Relaxed structures: Fm-3m KCl(100) on Pnma Cs2S(001)

7 cells of KCl(100) on 3 of Cs2S(001), with [01-3] along [1-10]; the film is strained by +2.6% and −2.7% in the plane and +0.3% along its normal. The learned potential PET-MAD placed the film on the substrate, for up to three pairs of terminations. DFT then relaxed up to 6 Å on each side of the interface, with the rest of the substrate held and the rest of the film rigid, and the same atoms of each slab alone.

The interface (42 Cl, 48 Cs, 42 K and 24 S atoms), relaxed in r2SCAN+rVV10:
156
Lattice="5.354 8.469 0 -10.7079 8.469 0 0 0 51.2" pbc="T T F"
Cs -9.367 8.796 6.736
Cs -4.014 8.796 6.736
Cs 1.34 8.796 6.736
Cs -6.69 5.472 7.598
Cs -1.336 5.472 7.598
Cs -6.69 13.941 7.598
S -1.34 2.082 7.658
S -6.694 10.551 7.658
S -1.34 10.551 7.658
Cs 1.339 3.072 9.447
Cs -4.015 11.541 9.447
Cs 1.339 11.541 9.447
S -4.019 6.48 9.626
S 1.335 6.48 9.626
S -4.019 14.949 9.626
Cs -6.687 8.662 10.47
Cs -1.333 8.662 10.47
Cs 4.021 8.662 10.47
Cs -1.339 4.454 11.995
Cs -6.692 12.923 11.995
Cs -1.338 12.923 11.995
S 1.339 2.183 12.659
S -4.016 10.652 12.659
S 1.339 10.652 12.659
Cs -4.016 7.213 13.06
Cs 1.339 7.213 13.06
Cs -4.016 15.682 13.06
Cs -1.339 1.256 14.577
Cs -6.692 9.725 14.577
Cs -1.339 9.725 14.577
S -6.692 6.286 14.979
S -1.339 6.286 14.979
S -6.692 14.755 14.979
Cs -4.016 4.015 15.642
Cs 1.339 4.015 15.642
Cs -4.016 12.484 15.642
Cs -9.369 8.25 17.203
Cs -4.016 8.25 17.203
Cs 1.339 8.25 17.203
S -1.339 2.051 17.866
S -6.692 10.52 17.866
S -1.339 10.52 17.866
Cs -6.692 5.49 18.268
Cs -1.339 5.49 18.268
Cs -6.692 13.959 18.268
Cs 1.339 2.979 19.785
Cs -4.016 11.448 19.785
Cs 1.339 11.448 19.785
S -4.015 6.418 20.186
S 1.339 6.418 20.186
S -4.016 14.887 20.186
Cs -6.692 8.688 20.849
Cs -1.339 8.688 20.849
Cs 4.016 8.688 20.849
Cs -1.335 4.448 22.328
Cs -1.32 12.914 22.363
Cs -6.641 12.953 22.369
S -9.298 10.643 23.046
S 1.315 10.656 23.114
S -3.934 10.671 23.175
Cs -3.949 7.3 23.447
Cs 1.297 7.311 23.443
Cs -4.011 15.804 23.45
Cs -1.314 1.364 25.081
S -6.648 6.347 25.23
Cs -6.596 9.714 25.182
S -1.319 6.158 25.316
S 3.965 6.397 25.274
Cs -1.239 9.618 25.365
Cs 1.438 4.282 25.724
Cs -4.018 4.341 25.879
Cs -3.96 12.942 25.851
K 3.137 7.397 28.274
K -6.854 6.428 28.413
Cl -1.556 2.206 28.487
K -0.865 5.397 28.495
Cl 0.038 8.347 28.739
Cl -6.127 9.54 28.695
Cl -2.321 11.692 28.655
K -3.097 8.667 28.857
Cl -4.519 15.404 28.892
Cl 2.18 4.447 28.973
Cl -3.902 5.718 29.012
K -9.249 9.915 28.993
K 0.766 11.212 29.115
K -5.478 12.518 29.058
Cl 3.077 7.609 31.843
K -1.534 2.152 31.862
Cl -0.812 5.171 31.871
Cl -6.896 6.379 31.877
K 0.023 8.155 31.898
Cl -3.057 8.823 31.925
K -6.134 9.373 31.918
K -2.307 11.85 31.907
K 2.239 4.614 32.001
K -3.848 5.791 32.026
Cl -9.189 10.017 31.994
Cl -5.38 12.406 32.022
K -4.593 15.448 31.968
Cl 0.751 11.205 32.051
Cl -1.542 2.149 35.068
Cl 2.283 4.569 35.068
K -0.777 5.174 35.068
Cl -3.836 5.778 35.068
K -6.896 6.383 35.068
K 3.047 7.593 35.068
Cl -0.012 8.198 35.068
K -3.071 8.803 35.068
Cl -6.131 9.408 35.068
K -9.19 10.013 35.068
K 0.753 11.223 35.068
Cl -2.307 11.828 35.068
K -5.366 12.433 35.068
Cl -4.601 15.457 35.068
K -1.542 2.149 38.197
K 2.283 4.569 38.197
Cl -0.777 5.174 38.197
K -3.836 5.778 38.197
Cl -6.896 6.383 38.197
Cl 3.047 7.593 38.197
K -0.012 8.198 38.197
Cl -3.071 8.803 38.197
K -6.131 9.408 38.197
Cl -9.19 10.013 38.197
Cl 0.753 11.223 38.197
K -2.307 11.828 38.197
Cl -5.366 12.433 38.197
K -4.601 15.457 38.197
Cl -1.545 2.147 41.325
Cl 2.279 4.567 41.325
K -0.764 5.181 41.327
Cl -3.84 5.777 41.325
K -6.883 6.391 41.327
K 3.06 7.601 41.327
Cl -0.016 8.196 41.325
K -3.059 8.811 41.327
Cl -6.134 9.406 41.325
K -9.178 10.02 41.327
K 0.765 11.23 41.327
Cl -2.31 11.826 41.325
K -5.354 12.44 41.327
Cl -4.605 15.455 41.325
K -1.539 2.148 44.432
K 2.285 4.568 44.432
Cl -0.775 5.17 44.45
K -3.834 5.777 44.432
Cl -6.894 6.38 44.45
Cl 3.049 7.59 44.45
K -0.01 8.197 44.432
Cl -3.07 8.8 44.45
K -6.128 9.407 44.432
Cl -9.189 10.009 44.45
Cl 0.754 11.219 44.45
K -2.304 11.827 44.432
Cl -5.364 12.429 44.45
K -4.599 15.456 44.432

The strained slab of Fm-3m KCl(100) alone (42 Cl and 42 K atoms), relaxed in r2SCAN+rVV10:
84
Lattice="5.354 8.469 0 -10.7079 8.469 0 0 0 28.8" pbc="T T F"
Cl -1.532 2.147 6.59
Cl 2.296 4.566 6.593
K -0.766 5.174 6.611
Cl -3.829 5.773 6.587
K -6.887 6.379 6.612
K 3.054 7.592 6.619
Cl -0.002 8.198 6.593
K -3.06 8.803 6.615
Cl -6.12 9.402 6.591
K -9.177 10.011 6.625
K 0.762 11.223 6.615
Cl -2.299 11.826 6.591
K -5.353 12.433 6.622
Cl -4.591 15.458 6.592
K -1.531 2.146 9.702
K 2.294 4.567 9.706
Cl -0.768 5.174 9.708
K -3.827 5.773 9.704
Cl -6.885 6.381 9.708
Cl 3.059 7.591 9.714
K 0.002 8.194 9.712
Cl -3.063 8.797 9.709
K -6.117 9.406 9.707
Cl -9.182 10.013 9.707
Cl 0.761 11.22 9.71
K -2.294 11.827 9.708
Cl -5.355 12.432 9.709
K -4.585 15.458 9.704
Cl -1.536 2.15 12.832
Cl 2.288 4.569 12.832
K -0.771 5.174 12.832
Cl -3.83 5.779 12.832
K -6.89 6.384 12.832
K 3.053 7.594 12.832
Cl -0.006 8.199 12.832
K -3.066 8.804 12.832
Cl -6.125 9.409 12.832
K -9.184 10.014 12.832
K 0.759 11.224 12.832
Cl -2.301 11.829 12.832
K -5.36 12.434 12.832
Cl -4.595 15.458 12.832
K -1.536 2.15 15.96
K 2.288 4.569 15.96
Cl -0.771 5.174 15.96
K -3.83 5.779 15.96
Cl -6.89 6.384 15.96
Cl 3.053 7.594 15.96
K -0.006 8.199 15.96
Cl -3.066 8.804 15.96
K -6.125 9.409 15.96
Cl -9.184 10.014 15.96
Cl 0.759 11.224 15.96
K -2.301 11.829 15.96
Cl -5.36 12.434 15.96
K -4.595 15.458 15.96
Cl -1.539 2.148 19.088
Cl 2.285 4.568 19.088
K -0.759 5.182 19.09
Cl -3.834 5.778 19.088
K -6.878 6.392 19.09
K 3.065 7.602 19.09
Cl -0.01 8.197 19.088
K -3.053 8.812 19.09
Cl -6.129 9.407 19.088
K -9.172 10.021 19.09
K 0.771 11.231 19.09
Cl -2.304 11.827 19.088
K -5.348 12.441 19.09
Cl -4.599 15.456 19.088
K -1.534 2.149 22.196
K 2.291 4.568 22.196
Cl -0.77 5.171 22.213
K -3.828 5.778 22.196
Cl -6.888 6.381 22.213
Cl 3.055 7.591 22.213
K -0.004 8.198 22.196
Cl -3.064 8.801 22.213
K -6.123 9.408 22.196
Cl -9.183 10.01 22.213
Cl 0.76 11.22 22.213
K -2.298 11.828 22.196
Cl -5.359 12.43 22.213
K -4.593 15.457 22.196
